Relaxed point defects in K2HfO3 (Pnma)

Each is one defect in a periodic cell, named by the atoms that it adds and removes. Nearby atoms may have rearranged, and its site needn't be the most stable one. Unless it was free, the lattice is the bulk crystal's, which may come from another functional.

One interstitial He atom (HeHf4K8O12), relaxed in r2SCAN with the lattice free:
25
Lattice="-0.0205 -0.0162 7.0734 0.0952 10.4324 -0.0242 -5.93 -10.4847 0.0408" pbc="T T T"
O -4.852 -2.771 0.762
K -1.285 -0.895 0.825
K -1.358 6.132 0.82
Hf -1.253 2.605 1.113
O -2.807 3.929 1.575
O -2.748 1.262 1.673
O -5.74 -9.19 1.838
O -5.822 -6.525 1.913
Hf -4.168 2.61 2.376
K -4.157 -1.025 2.547
K -4.367 -4.395 2.791
O -1.942 -2.559 2.807
He -5.105 0.47 4.137
O -3.837 2.68 4.252
K -1.492 4.278 4.338
K -1.696 0.864 4.397
Hf -1.69 -2.634 4.7
O -0.041 6.474 5.097
O -3.062 -3.991 5.408
O -3.142 -1.318 5.417
O -0.158 9.122 5.352
Hf -4.61 -2.683 5.95
K -4.526 -6.135 6.287
O -0.967 2.568 6.306
K -4.444 0.907 6.361
